K2SF2Cl4 (I4/mmm)

K2SF2Cl4 was built from K2SeF2Cl4 (I4/mmm; itself a constructed crystal) by replacing Se by S.

HSE06: hybrid DFT (VASP), gave the structure
r2SCAN: meta-GGA DFT (VASP), relaxed for itself
SevenNet-l3i5: machine-learned potential, relaxed for itself

Computing times, on virtual CPUs of a shared AMD EPYC server
Method | k-points | One run
HSE06 (VASP) | 3×3×3 | 6.2 min on 12 CPUs
r2SCAN (VASP) | 5×5×5 | 5.7 min on 2 CPUs
MN15-L (VASP) | 5×5×5 | 32 min on 4 CPUs
TPSS (VASP) | 5×5×5 | 1.9 min on 16 CPUs
DD-RSH-CAM (VASP) | 3×3×3 | 3 min on 12 CPUs
SevenNet-l3i5 | n/a | under 1 s on 1 CPU
One run is the wall time to compute the 9-atom cell from scratch, at fixed geometry with those k-points, plus any analysis of its bands, orbitals and charges, which differs between methods. One run of DD-RSH-CAM (VASP) leaves out the run for its permittivity. Semilocal runs correct the energies, forces and stresses of HSE06 (VASP) for a coarse k-mesh, and a single run's time leaves them out.

A machine-learned potential finds that this structure, once disturbed, distorts and gains at least 10 meV per atom. The formation energy's elemental references include the S8 molecule. The HSE06 k-mesh is coarse, which can put its gap about 0.05 eV off.

data_K2SF2Cl4
_symmetry_space_group_name_H-M 'I4/mmm'
_symmetry_Int_Tables_number 139
_cell_length_a 6.942
_cell_length_b 6.942
_cell_length_c 9.012
_cell_angle_alpha 90
_cell_angle_beta 90
_cell_angle_gamma 90
loop_
_atom_site_label
_atom_site_fract_x
_atom_site_fract_y
_atom_site_fract_z
F1 0 0 0.1967
Cl1 0.2377 0.2377 0
K1 0 0.5 0.25
S1 0 0 0

Band gap (eV): HSE06 gives 2.82, r2SCAN gives 2.07
Formation energy (eV/atom): HSE06 gives −1.324, r2SCAN gives −1.497, SevenNet-l3i5 gives −1.346
Volume per atom (Å³): HSE06 gives 24.13, r2SCAN gives 23.00, SevenNet-l3i5 gives 24.70
Harmonic-mean electron mass (m_e): HSE06 gives 0.817, r2SCAN gives 0.806
Harmonic-mean hole mass (m_e): HSE06 gives 1.61, r2SCAN gives 1.56

In HSE06 the gap is indirect. The hybrid DD-RSH-CAM in the program VASP disagrees on the band gap, giving 4.18 eV.

At 0 K, SevenNet-l3i5 finds it unstable, with imaginary vibration at the zone centre (down to 145i cm⁻¹).